Relaxed structures: Fm-3m CaSe(100) on Pm-3m RbGeI3(110)

8 cells of CaSe(100) on 3 of RbGeI3(110), with [011] along [1-10]; the film is strained by +4.4% and −1.6% in the plane and −0.4% along its normal. The learned potential PET-MAD placed the film on the substrate, for up to three pairs of terminations. DFT then relaxed up to 6 Å on each side of the interface, with the rest of the substrate held and the rest of the film rigid, and the same atoms of each slab alone.

The interface (56 Ca, 18 Ge, 54 I, 18 Rb and 56 Se atoms), relaxed in r2SCAN+rVV10:
202
Lattice="0 8.2391 0 -17.4778 0 0 0 0 57.6" pbc="T T F"
I -14.542 2.89 6.599
I -8.716 2.89 6.599
I -2.89 2.89 6.599
Ge -14.517 0.575 8.011
Ge -8.691 0.575 8.011
Ge -2.865 0.575 8.011
I -11.681 0.082 8.052
I -5.855 0.082 8.052
I -0.029 0.082 8.052
Rb -17.471 4.063 8.685
Rb -11.645 4.063 8.685
Rb -5.819 4.063 8.685
I -14.569 5.958 10.161
I -8.743 5.958 10.161
I -2.917 5.958 10.161
I -14.558 1.713 10.541
I -8.732 1.713 10.541
I -2.906 1.713 10.541
Rb -11.652 0 12.388
Rb -5.826 0 12.388
Rb 0 0 12.388
Ge -14.565 4.12 12.388
I -11.652 4.12 12.388
Ge -8.739 4.12 12.388
I -5.826 4.12 12.388
Ge -2.913 4.12 12.388
I 0 4.12 12.388
I -14.565 2.06 14.448
I -8.739 2.06 14.448
I -2.913 2.06 14.448
I -14.565 6.179 14.448
I -8.739 6.179 14.448
I -2.913 6.179 14.448
Ge -14.565 0 16.507
I -11.652 0 16.507
Ge -8.739 0 16.507
I -5.826 0 16.507
Ge -2.913 0 16.507
I 0 0 16.507
Rb -11.652 4.12 16.507
Rb -5.826 4.12 16.507
Rb 0 4.12 16.507
I -14.565 2.06 18.567
I -8.739 2.06 18.567
I -2.913 2.06 18.567
I -14.565 6.179 18.567
I -8.739 6.179 18.567
I -2.913 6.179 18.567
Rb -11.652 0 20.627
Rb -5.826 0 20.627
Rb 0 0 20.627
Ge -14.565 4.12 20.627
I -11.652 4.12 20.627
Ge -8.739 4.12 20.627
I -5.826 4.12 20.627
Ge -2.913 4.12 20.627
I 0 4.12 20.627
I -14.565 2.06 22.687
I -8.739 2.06 22.687
I -2.913 2.06 22.687
I -14.565 6.179 22.687
I -8.739 6.179 22.687
I -2.913 6.179 22.687
Ge -14.565 0 24.747
I -11.652 0 24.747
Ge -8.739 0 24.747
I -5.826 0 24.747
Ge -2.913 0 24.747
I 0 0 24.747
Rb -11.652 4.12 24.747
Rb -5.826 4.12 24.747
Rb 0 4.12 24.747
I -14.712 5.801 26.646
I -8.686 5.813 26.578
I -2.801 5.802 26.616
I -14.619 1.889 26.928
I -8.729 1.936 26.877
I -2.842 1.878 26.934
Rb -0.01 0.044 28.456
Rb -11.625 0.418 28.487
Rb -5.885 0.394 28.486
I -11.566 4.254 29.033
I -5.72 4.172 29.128
Ge -8.821 4.754 29.108
Ge -14.618 4.789 29.24
Ge -3.008 4.772 29.184
I -17.37 4.358 29.583
I -8.781 7.238 30.207
I -14.418 7.285 30.275
I -3.138 7.258 30.259
Se -10.882 0.911 33.218
Se -6.479 0.908 33.212
Se -15.255 0.943 33.302
Se -2.092 0.929 33.282
Se -15.224 4.99 33.285
Se -10.862 5.004 33.266
Se -6.495 5.005 33.272
Se -2.124 4.991 33.278
Ca -13.058 7.071 33.343
Ca -4.302 7.066 33.345
Ca -17.415 2.981 33.364
Ca -13.036 2.963 33.403
Ca -8.676 2.956 33.395
Ca -4.316 2.961 33.39
Ca -17.412 7.073 33.395
Ca -8.677 7.057 33.377
Ca -15.235 0.907 36.233
Ca -10.867 0.895 36.211
Ca -6.486 0.895 36.209
Ca -2.116 0.905 36.226
Ca -15.227 5.013 36.231
Ca -10.862 5.023 36.221
Ca -6.49 5.022 36.221
Ca -2.125 5.013 36.227
Se -13.048 7.081 36.244
Se -4.304 7.082 36.245
Se -17.416 2.965 36.264
Se -13.039 2.958 36.268
Se -8.676 2.951 36.256
Se -4.312 2.955 36.26
Se -17.415 7.074 36.256
Se -8.677 7.085 36.259
Se -15.23 0.9 39.181
Se -10.861 0.9 39.181
Se -6.491 0.9 39.181
Se -2.122 0.9 39.181
Ca -17.415 2.96 39.181
Ca -13.045 2.96 39.181
Ca -8.676 2.96 39.181
Ca -4.307 2.96 39.181
Se -15.23 5.019 39.181
Se -10.861 5.019 39.181
Se -6.491 5.019 39.181
Se -2.122 5.019 39.181
Ca -17.415 7.079 39.181
Ca -13.045 7.079 39.181
Ca -8.676 7.079 39.181
Ca -4.307 7.079 39.181
Ca -15.23 0.9 42.131
Ca -10.861 0.9 42.131
Ca -6.491 0.9 42.131
Ca -2.122 0.9 42.131
Se -17.415 2.96 42.131
Se -13.045 2.96 42.131
Se -8.676 2.96 42.131
Se -4.307 2.96 42.131
Ca -15.23 5.019 42.131
Ca -10.861 5.019 42.131
Ca -6.491 5.019 42.131
Ca -2.122 5.019 42.131
Se -17.415 7.079 42.131
Se -13.045 7.079 42.131
Se -8.676 7.079 42.131
Se -4.307 7.079 42.131
Se -15.23 0.9 45.081
Se -10.861 0.9 45.081
Se -6.491 0.9 45.081
Se -2.122 0.9 45.081
Ca -17.415 2.96 45.081
Ca -13.045 2.96 45.081
Ca -8.676 2.96 45.081
Ca -4.307 2.96 45.081
Se -15.23 5.019 45.081
Se -10.861 5.019 45.081
Se -6.491 5.019 45.081
Se -2.122 5.019 45.081
Ca -17.415 7.079 45.081
Ca -13.045 7.079 45.081
Ca -8.676 7.079 45.081
Ca -4.307 7.079 45.081
Ca -15.229 0.9 48.046
Ca -10.859 0.9 48.046
Ca -6.49 0.9 48.046
Ca -2.12 0.9 48.046
Se -17.417 2.959 48.002
Se -13.047 2.959 48.002
Se -8.678 2.959 48.002
Se -4.308 2.959 48.002
Ca -15.229 5.02 48.046
Ca -10.859 5.02 48.046
Ca -6.49 5.02 48.046
Ca -2.12 5.02 48.046
Se -17.417 7.079 48.002
Se -13.047 7.079 48.002
Se -8.678 7.079 48.002
Se -4.308 7.079 48.002
Ca -17.415 2.959 50.882
Ca -13.045 2.959 50.882
Ca -8.676 2.959 50.882
Ca -4.306 2.959 50.882
Ca -17.415 7.078 50.882
Ca -13.045 7.078 50.882
Ca -8.676 7.078 50.882
Ca -4.306 7.078 50.882
Se -15.231 0.899 50.994
Se -10.861 0.899 50.994
Se -6.492 0.899 50.994
Se -2.122 0.899 50.994
Se -15.231 5.019 50.994
Se -10.861 5.019 50.994
Se -6.492 5.019 50.994
Se -2.122 5.019 50.994

The strained slab of Fm-3m CaSe(100) alone (56 Ca and 56 Se atoms), relaxed in r2SCAN+rVV10:
112
Lattice="0 8.2391 0 -17.4778 0 0 0 0 32" pbc="T T F"
Se -15.23 0.906 7.137
Se -10.86 0.907 7.136
Se -6.49 0.905 7.137
Se -2.122 0.908 7.137
Se -15.231 5.026 7.136
Se -10.86 5.026 7.136
Se -6.49 5.026 7.137
Se -2.121 5.026 7.136
Ca -17.413 2.968 7.25
Ca -8.672 2.963 7.249
Ca -17.413 7.086 7.249
Ca -13.046 7.085 7.249
Ca -8.676 7.082 7.25
Ca -4.308 7.086 7.249
Ca -13.043 2.965 7.251
Ca -4.303 2.965 7.251
Ca -15.229 0.906 10.085
Ca -10.858 0.906 10.085
Ca -6.49 0.907 10.085
Ca -2.12 0.906 10.085
Se -17.415 2.967 10.129
Se -13.044 2.967 10.128
Se -8.675 2.966 10.128
Se -4.305 2.967 10.129
Ca -15.228 5.025 10.085
Ca -10.86 5.026 10.085
Ca -6.49 5.026 10.085
Ca -2.122 5.026 10.085
Se -17.415 7.086 10.128
Se -13.045 7.087 10.127
Se -8.675 7.086 10.128
Se -4.306 7.086 10.128
Se -15.228 0.908 13.051
Se -10.858 0.908 13.051
Se -6.489 0.908 13.051
Se -2.119 0.908 13.051
Ca -17.412 2.968 13.051
Ca -13.043 2.968 13.051
Ca -8.673 2.968 13.051
Ca -4.304 2.968 13.051
Se -15.228 5.027 13.051
Se -10.858 5.027 13.051
Se -6.489 5.027 13.051
Se -2.119 5.027 13.051
Ca -17.412 7.087 13.051
Ca -13.043 7.087 13.051
Ca -8.673 7.087 13.051
Ca -4.304 7.087 13.051
Ca -15.228 0.908 16
Ca -10.858 0.908 16
Ca -6.489 0.908 16
Ca -2.119 0.908 16
Se -17.412 2.968 16
Se -13.043 2.968 16
Se -8.673 2.968 16
Se -4.304 2.968 16
Ca -15.228 5.027 16
Ca -10.858 5.027 16
Ca -6.489 5.027 16
Ca -2.119 5.027 16
Se -17.412 7.087 16
Se -13.043 7.087 16
Se -8.673 7.087 16
Se -4.304 7.087 16
Se -15.228 0.908 18.95
Se -10.858 0.908 18.95
Se -6.489 0.908 18.95
Se -2.119 0.908 18.95
Ca -17.412 2.968 18.95
Ca -13.043 2.968 18.95
Ca -8.673 2.968 18.95
Ca -4.304 2.968 18.95
Se -15.228 5.027 18.95
Se -10.858 5.027 18.95
Se -6.489 5.027 18.95
Se -2.119 5.027 18.95
Ca -17.412 7.087 18.95
Ca -13.043 7.087 18.95
Ca -8.673 7.087 18.95
Ca -4.304 7.087 18.95
Ca -15.226 0.908 21.916
Ca -10.856 0.908 21.916
Ca -6.487 0.908 21.916
Ca -2.118 0.908 21.916
Se -17.414 2.967 21.872
Se -13.045 2.967 21.872
Se -8.675 2.967 21.872
Se -4.306 2.967 21.872
Ca -15.226 5.028 21.916
Ca -10.856 5.028 21.916
Ca -6.487 5.028 21.916
Ca -2.118 5.028 21.916
Se -17.414 7.087 21.872
Se -13.045 7.087 21.872
Se -8.675 7.087 21.872
Se -4.306 7.087 21.872
Ca -17.412 2.967 24.752
Ca -13.043 2.967 24.752
Ca -8.673 2.967 24.752
Ca -4.304 2.967 24.752
Ca -17.412 7.086 24.752
Ca -13.043 7.086 24.752
Ca -8.673 7.086 24.752
Ca -4.304 7.086 24.752
Se -15.228 0.907 24.864
Se -10.858 0.907 24.864
Se -6.489 0.907 24.864
Se -2.12 0.907 24.864
Se -15.228 5.026 24.864
Se -10.858 5.026 24.864
Se -6.489 5.026 24.864
Se -2.12 5.026 24.864
